Relaxed structures from a DFT study of the reaction Zn(C2H5)2(g) → ZnC2H5* + C2H5* (dissociative adsorption) at the two atoms of one dimer (bare As and bare As) on clean GaAs(001)-c(4×4)β

They can include metastable forms and reference structures, such as a clean host or a free molecule. Learned potentials proposed many of the starting structures, and made any amorphous part.

A slab (As38C4Ga24H22Zn), relaxed in r2SCAN+rVV10 with the first 28 atoms held:
89
Lattice="11.2954 0 0 0 11.2954 0 0 0 30" pbc="T T F"
H 0.589 0.589 6
H 6.237 0.589 6
H 2.235 2.235 6
H 7.882 2.235 6
H 5.058 5.058 6
H 10.706 5.058 6
H 0.589 6.237 6
H 6.237 6.237 6
H 2.235 7.882 6
H 7.882 7.882 6
H 5.058 10.706 6
H 10.706 10.706 6
As 1.412 1.412 6.994
As 7.06 1.412 6.994
As 4.236 4.236 6.994
As 9.883 4.236 6.994
As 1.412 7.06 6.994
As 7.06 7.06 6.994
As 4.236 9.883 6.994
As 9.883 9.883 6.994
Ga 2.824 0 8.406
Ga 8.472 0 8.406
Ga 0 2.824 8.406
Ga 5.648 2.824 8.406
Ga 2.824 5.648 8.406
Ga 8.472 5.648 8.406
Ga 0 8.472 8.406
Ga 5.648 8.472 8.406
As 9.878 1.428 9.819
As 4.22 1.473 9.819
As 1.473 4.219 9.819
As 7.09 4.202 9.813
As 4.202 7.09 9.814
As 9.894 7.109 9.817
As 1.428 9.878 9.819
As 7.109 9.893 9.817
Ga 0.043 0.043 11.246
Ga 5.683 0.059 11.184
Ga 5.612 5.612 11.177
Ga 0.06 5.683 11.183
Ga 8.623 8.622 11.247
Ga 2.894 2.894 11.31
Ga 8.543 2.873 11.252
Ga 2.873 8.544 11.252
As 7.105 7.105 12.396
As 10.013 4.237 12.596
As 4.237 10.013 12.597
As 1.457 1.457 12.653
As 7.102 1.456 12.656
As 1.456 7.101 12.656
As 4.273 4.272 12.799
As 9.984 9.984 12.802
Ga 8.515 5.711 13.747
Ga 5.712 8.514 13.748
Ga 2.859 0.071 14.122
Ga 0.071 2.859 14.12
Ga 8.62 0.261 14.172
Ga 5.603 2.676 14.172
Ga 2.677 5.602 14.172
Ga 0.26 8.619 14.172
As 7.182 4.404 15.287
As 9.813 7.059 15.282
As 4.406 7.18 15.287
As 7.059 9.812 15.282
As 4.184 1.394 15.708
As 10.027 1.552 15.709
As 1.395 4.182 15.705
As 1.552 10.026 15.709
As 6.2 6.198 16.727
As 8.024 8.023 16.741
As 8.934 3.491 16.794
As 10.765 5.317 16.784
As 3.491 8.932 16.794
As 5.317 10.763 16.785
H 6.178 2.731 17.731
H 2.766 6.146 17.714
Zn 4.293 4.264 18.482
C 5.663 2.906 18.683
C 2.932 5.633 18.669
H 5.16 1.961 18.92
H 1.985 5.131 18.899
H 7.2 4.194 19.561
H 4.216 7.168 19.557
C 6.673 3.261 19.779
C 3.278 6.646 19.766
H 7.438 2.487 19.901
H 2.506 7.414 19.874
H 6.187 3.389 20.75
H 3.391 6.163 20.739

A slab (As38C4Ga24H22Zn), relaxed in r2SCAN+rVV10 with the first 28 atoms held:
89
Lattice="11.2954 0 0 0 11.2954 0 0 0 30" pbc="T T F"
H 0.589 0.589 6
H 6.237 0.589 6
H 2.235 2.235 6
H 7.882 2.235 6
H 5.058 5.058 6
H 10.706 5.058 6
H 0.589 6.237 6
H 6.237 6.237 6
H 2.235 7.882 6
H 7.882 7.882 6
H 5.058 10.706 6
H 10.706 10.706 6
As 1.412 1.412 6.994
As 7.06 1.412 6.994
As 4.236 4.236 6.994
As 9.883 4.236 6.994
As 1.412 7.06 6.994
As 7.06 7.06 6.994
As 4.236 9.883 6.994
As 9.883 9.883 6.994
Ga 2.824 0 8.406
Ga 8.472 0 8.406
Ga 0 2.824 8.406
Ga 5.648 2.824 8.406
Ga 2.824 5.648 8.406
Ga 8.472 5.648 8.406
Ga 0 8.472 8.406
Ga 5.648 8.472 8.406
As 9.88 1.427 9.821
As 4.219 1.473 9.818
As 1.472 4.219 9.82
As 7.09 4.202 9.814
As 4.202 7.09 9.815
As 9.894 7.108 9.816
As 1.428 9.879 9.819
As 7.109 9.894 9.817
Ga 5.682 0.061 11.182
Ga 5.611 5.61 11.177
Ga 0.059 5.683 11.183
Ga 8.623 8.621 11.245
Ga 0.045 0.043 11.251
Ga 2.893 2.892 11.31
Ga 8.546 2.874 11.252
Ga 2.873 8.548 11.252
As 7.106 7.104 12.392
As 10.015 4.237 12.601
As 4.235 10.019 12.599
As 1.462 1.455 12.66
As 7.101 1.457 12.653
As 1.454 7.105 12.653
As 4.269 4.269 12.8
As 9.985 9.979 12.803
Ga 8.511 5.709 13.749
Ga 5.71 8.515 13.74
Ga 2.861 0.071 14.136
Ga 0.077 2.859 14.127
Ga 8.616 0.256 14.164
Ga 5.598 2.669 14.172
Ga 2.672 5.606 14.169
Ga 0.262 8.617 14.177
As 7.163 4.412 15.284
As 9.806 7.056 15.289
As 4.411 7.178 15.279
As 7.059 9.807 15.278
As 4.196 1.388 15.725
As 10.033 1.536 15.702
As 1.396 4.192 15.718
As 1.556 10.02 15.722
As 6.192 6.206 16.736
As 8.017 8.023 16.745
As 8.918 3.463 16.771
As 10.753 5.308 16.784
As 3.493 8.912 16.799
As 5.323 10.746 16.79
H 0.407 2.693 18.331
H 9.942 0.948 18.92
H 8.324 6.017 19.107
H 6.747 3.992 19.191
C 11.228 2.674 19.318
Zn 9.826 4.022 19.47
H 0.226 0.517 19.556
C 10.72 1.261 19.623
C 8.387 5.259 19.9
H 0.723 2.955 20.024
C 7.031 4.568 20.077
H 6.221 5.282 20.263
H 10.294 1.189 20.626
H 8.648 5.815 20.807
H 7.042 3.869 20.916

A slab (As38C4Ga24H22Zn), relaxed in r2SCAN+rVV10 with the first 28 atoms held:
89
Lattice="11.2954 0 0 0 11.2954 0 0 0 30" pbc="T T F"
H 0.589 0.589 6
H 6.237 0.589 6
H 2.235 2.235 6
H 7.882 2.235 6
H 5.058 5.058 6
H 10.706 5.058 6
H 0.589 6.237 6
H 6.237 6.237 6
H 2.235 7.882 6
H 7.882 7.882 6
H 5.058 10.706 6
H 10.706 10.706 6
As 1.412 1.412 6.994
As 7.06 1.412 6.994
As 4.236 4.236 6.994
As 9.883 4.236 6.994
As 1.412 7.06 6.994
As 7.06 7.06 6.994
As 4.236 9.883 6.994
As 9.883 9.883 6.994
Ga 2.824 0 8.406
Ga 8.472 0 8.406
Ga 0 2.824 8.406
Ga 5.648 2.824 8.406
Ga 2.824 5.648 8.406
Ga 8.472 5.648 8.406
Ga 0 8.472 8.406
Ga 5.648 8.472 8.406
As 9.88 1.426 9.818
As 4.219 1.473 9.82
As 1.474 4.219 9.821
As 7.088 4.203 9.812
As 4.203 7.091 9.813
As 9.893 7.111 9.818
As 1.43 9.877 9.819
As 7.109 9.895 9.819
Ga 0.045 0.041 11.246
Ga 5.683 0.061 11.186
Ga 8.542 2.871 11.245
Ga 5.612 5.615 11.176
Ga 0.061 5.685 11.182
Ga 2.894 2.892 11.313
Ga 2.878 8.548 11.253
Ga 8.623 8.624 11.251
As 7.103 7.107 12.399
As 10.007 4.235 12.586
As 4.237 10.017 12.604
As 1.456 1.454 12.657
As 7.103 1.459 12.656
As 1.463 7.103 12.653
As 4.274 4.273 12.799
As 9.987 9.985 12.806
Ga 8.51 5.704 13.743
Ga 5.71 8.517 13.755
Ga 2.859 0.075 14.135
Ga 0.058 2.858 14.111
Ga 8.617 0.262 14.173
Ga 5.604 2.68 14.175
Ga 2.671 5.595 14.171
Ga 0.269 8.617 14.171
As 7.179 4.416 15.301
As 9.826 7.05 15.26
As 4.42 7.174 15.3
As 7.067 9.815 15.282
As 4.194 1.398 15.717
As 10.021 1.556 15.709
As 1.382 4.172 15.694
As 1.554 10.024 15.724
As 6.229 6.231 16.747
As 8.063 8.031 16.727
As 8.927 3.493 16.803
As 10.765 5.316 16.779
As 3.511 8.934 16.797
As 5.33 10.773 16.79
H 2.783 5.844 17.574
H 2.967 3.491 18.435
H 4.568 4.207 18.352
C 2.969 5.672 18.64
C 3.594 4.29 18.845
H 6.521 9.095 18.975
H 1.979 5.71 19.113
Zn 3.989 7.157 19.362
H 3.755 4.07 19.903
C 6.422 8.716 19.997
H 7.002 7.791 20.051
H 4.408 9.447 20.293
C 4.955 8.5 20.372
H 6.915 9.447 20.646
H 4.885 8.206 21.426

A slab (As38C4Ga24H22Zn), relaxed in r2SCAN+rVV10 with the first 28 atoms held:
89
Lattice="11.2954 0 0 0 11.2954 0 0 0 30" pbc="T T F"
H 0.589 0.589 6
H 6.237 0.589 6
H 2.235 2.235 6
H 7.882 2.235 6
H 5.058 5.058 6
H 10.706 5.058 6
H 0.589 6.237 6
H 6.237 6.237 6
H 2.235 7.882 6
H 7.882 7.882 6
H 5.058 10.706 6
H 10.706 10.706 6
As 1.412 1.412 6.994
As 7.06 1.412 6.994
As 4.236 4.236 6.994
As 9.883 4.236 6.994
As 1.412 7.06 6.994
As 7.06 7.06 6.994
As 4.236 9.883 6.994
As 9.883 9.883 6.994
Ga 2.824 0 8.406
Ga 8.472 0 8.406
Ga 0 2.824 8.406
Ga 5.648 2.824 8.406
Ga 2.824 5.648 8.406
Ga 8.472 5.648 8.406
Ga 0 8.472 8.406
Ga 5.648 8.472 8.406
As 9.875 1.439 9.803
As 4.224 1.468 9.828
As 1.469 4.229 9.823
As 7.083 4.221 9.819
As 4.192 7.098 9.804
As 9.899 7.102 9.834
As 1.433 9.875 9.824
As 7.115 9.867 9.805
Ga 0.031 0.049 11.217
Ga 5.684 0.014 11.167
Ga 8.56 2.892 11.238
Ga 5.593 5.637 11.18
Ga 0.067 5.683 11.216
Ga 2.914 2.931 11.306
Ga 2.881 8.542 11.263
Ga 8.595 8.588 11.265
As 7.058 7.105 12.451
As 7.123 1.422 12.562
As 1.453 1.48 12.601
As 9.995 4.264 12.632
As 4.25 9.986 12.625
As 1.494 7.094 12.697
As 4.311 4.277 12.816
As 9.972 9.982 12.764
Ga 8.323 5.562 13.803
Ga 5.695 8.505 13.871
Ga 2.845 0.104 14.06
Ga 8.642 0.3 14.108
Ga 5.772 2.7 14.12
Ga 0.091 2.855 14.095
Ga 0.256 8.647 14.131
Ga 2.779 5.641 14.229
As 9.66 7.15 15.156
As 7.041 9.969 15.274
As 7.02 4.357 15.424
As 4.178 1.49 15.562
As 4.441 7.312 15.587
As 10.085 1.503 15.684
As 1.433 4.192 15.726
As 1.451 10.149 15.651
As 10.622 5.27 16.463
As 8.858 3.389 16.707
As 5.26 10.951 16.746
As 8.161 8.347 16.792
As 3.375 9.161 16.811
As 6.243 6.823 17.331
Zn 10.964 6.562 18.406
H 5.844 9.079 18.654
C 5.745 8.016 18.878
H 4.694 7.816 19.095
H 2.113 8.164 19.518
H 10.936 8.702 19.633
H 7.694 7.782 19.821
C 0.015 7.713 19.914
C 6.638 7.609 20.045
H 6.518 6.553 20.295
C 1.487 7.778 20.326
H 1.879 6.799 20.608
H 10.684 7.36 20.739
H 6.393 8.196 20.934
H 1.623 8.443 21.184

A slab (As38C4Ga24H22Zn), relaxed in r2SCAN+rVV10 with the first 28 atoms held:
89
Lattice="11.2954 0 0 0 11.2954 0 0 0 30" pbc="T T F"
H 0.589 0.589 6
H 6.237 0.589 6
H 2.235 2.235 6
H 7.882 2.235 6
H 5.058 5.058 6
H 10.706 5.058 6
H 0.589 6.237 6
H 6.237 6.237 6
H 2.235 7.882 6
H 7.882 7.882 6
H 5.058 10.706 6
H 10.706 10.706 6
As 1.412 1.412 6.994
As 7.06 1.412 6.994
As 4.236 4.236 6.994
As 9.883 4.236 6.994
As 1.412 7.06 6.994
As 7.06 7.06 6.994
As 4.236 9.883 6.994
As 9.883 9.883 6.994
Ga 2.824 0 8.406
Ga 8.472 0 8.406
Ga 0 2.824 8.406
Ga 5.648 2.824 8.406
Ga 2.824 5.648 8.406
Ga 8.472 5.648 8.406
Ga 0 8.472 8.406
Ga 5.648 8.472 8.406
As 9.875 1.441 9.811
As 4.229 1.468 9.82
As 1.466 4.233 9.825
As 7.08 4.224 9.816
As 4.198 7.095 9.814
As 9.898 7.1 9.832
As 1.432 9.874 9.82
As 7.121 9.856 9.8
Ga 5.685 0.004 11.146
Ga 0.037 0.044 11.224
Ga 8.555 2.907 11.236
Ga 5.604 5.634 11.194
Ga 0.056 5.68 11.223
Ga 2.919 2.928 11.295
Ga 2.873 8.541 11.263
Ga 8.601 8.586 11.27
As 7.136 1.397 12.538
As 7.062 7.114 12.473
As 1.454 1.495 12.589
As 9.966 4.281 12.648
As 4.235 10.008 12.613
As 1.482 7.101 12.697
As 4.309 4.275 12.821
As 9.984 9.963 12.772
Ga 5.687 8.54 13.848
Ga 8.404 5.683 13.866
Ga 2.831 0.123 14.064
Ga 8.666 0.296 14.101
Ga 5.714 2.61 14.066
Ga 0.09 2.877 14.086
Ga 2.707 5.592 14.214
Ga 0.235 8.618 14.175
As 7.2 4.139 15.295
As 9.758 7.084 15.326
As 7.048 9.983 15.254
As 4.388 7.367 15.548
As 10.18 1.432 15.648
As 4.17 1.491 15.596
As 1.37 4.207 15.728
As 1.445 10.167 15.65
As 9.011 3.311 16.724
As 10.706 5.283 16.796
As 8.193 8.428 16.805
As 3.363 9.193 16.822
As 5.282 10.946 16.751
As 6.211 6.975 17.233
Zn 6.091 4.486 17.39
H 3.171 3.811 18.336
H 5.308 2.528 18.728
H 5.72 8.97 18.795
C 5.264 3.604 18.918
C 5.658 7.887 18.908
H 4.611 7.621 19.064
C 3.824 4.045 19.181
H 3.75 5.122 19.358
H 5.899 3.798 19.789
H 7.595 7.628 19.867
C 6.545 7.38 20.036
H 3.404 3.546 20.06
H 6.467 6.297 20.15
H 6.244 7.841 20.979

A slab (As38C4Ga24H22Zn), relaxed in r2SCAN+rVV10 with the first 28 atoms held:
89
Lattice="11.2954 0 0 0 11.2954 0 0 0 30" pbc="T T F"
H 0.589 0.589 6
H 6.237 0.589 6
H 2.235 2.235 6
H 7.882 2.235 6
H 5.058 5.058 6
H 10.706 5.058 6
H 0.589 6.237 6
H 6.237 6.237 6
H 2.235 7.882 6
H 7.882 7.882 6
H 5.058 10.706 6
H 10.706 10.706 6
As 1.412 1.412 6.994
As 7.06 1.412 6.994
As 4.236 4.236 6.994
As 9.883 4.236 6.994
As 1.412 7.06 6.994
As 7.06 7.06 6.994
As 4.236 9.883 6.994
As 9.883 9.883 6.994
Ga 2.824 0 8.406
Ga 8.472 0 8.406
Ga 0 2.824 8.406
Ga 5.648 2.824 8.406
Ga 2.824 5.648 8.406
Ga 8.472 5.648 8.406
Ga 0 8.472 8.406
Ga 5.648 8.472 8.406
As 9.875 1.44 9.803
As 4.225 1.468 9.828
As 1.469 4.23 9.822
As 7.083 4.222 9.819
As 4.192 7.097 9.805
As 9.9 7.101 9.834
As 1.434 9.874 9.823
As 7.115 9.866 9.804
Ga 0.032 0.048 11.215
Ga 5.685 0.012 11.167
Ga 8.561 2.895 11.238
Ga 5.594 5.638 11.181
Ga 0.067 5.683 11.218
Ga 2.914 2.932 11.303
Ga 2.879 8.541 11.266
Ga 8.595 8.587 11.264
As 7.058 7.107 12.452
As 7.124 1.423 12.558
As 1.455 1.479 12.597
As 9.996 4.265 12.637
As 4.253 9.983 12.625
As 1.492 7.093 12.702
As 4.311 4.277 12.814
As 9.972 9.981 12.762
Ga 8.321 5.565 13.808
Ga 5.695 8.502 13.878
Ga 2.847 0.102 14.056
Ga 8.643 0.301 14.102
Ga 5.771 2.698 14.117
Ga 0.094 2.85 14.093
Ga 0.25 8.645 14.135
Ga 2.781 5.638 14.23
As 9.649 7.162 15.167
As 7.041 9.978 15.268
As 7.016 4.353 15.42
As 4.175 1.492 15.558
As 4.44 7.31 15.596
As 1.451 10.151 15.646
As 10.089 1.496 15.678
As 1.439 4.187 15.729
As 10.621 5.266 16.444
As 8.866 3.389 16.691
As 5.26 10.953 16.741
As 8.156 8.376 16.805
As 3.373 9.167 16.808
As 6.257 6.829 17.334
Zn 10.78 6.25 18.576
H 5.384 8.966 18.643
C 5.689 7.952 18.902
H 3.697 7.111 19.096
H 6.614 8.032 19.482
C 4.614 7.209 19.681
H 4.944 6.205 19.957
H 9.155 8.455 20.055
C 10.815 7.063 20.325
H 0.298 7.829 20.318
H 4.365 7.747 20.599
H 8.673 6.906 20.738
C 9.465 7.658 20.733
H 11.136 6.291 21.031
H 9.511 8.086 21.739
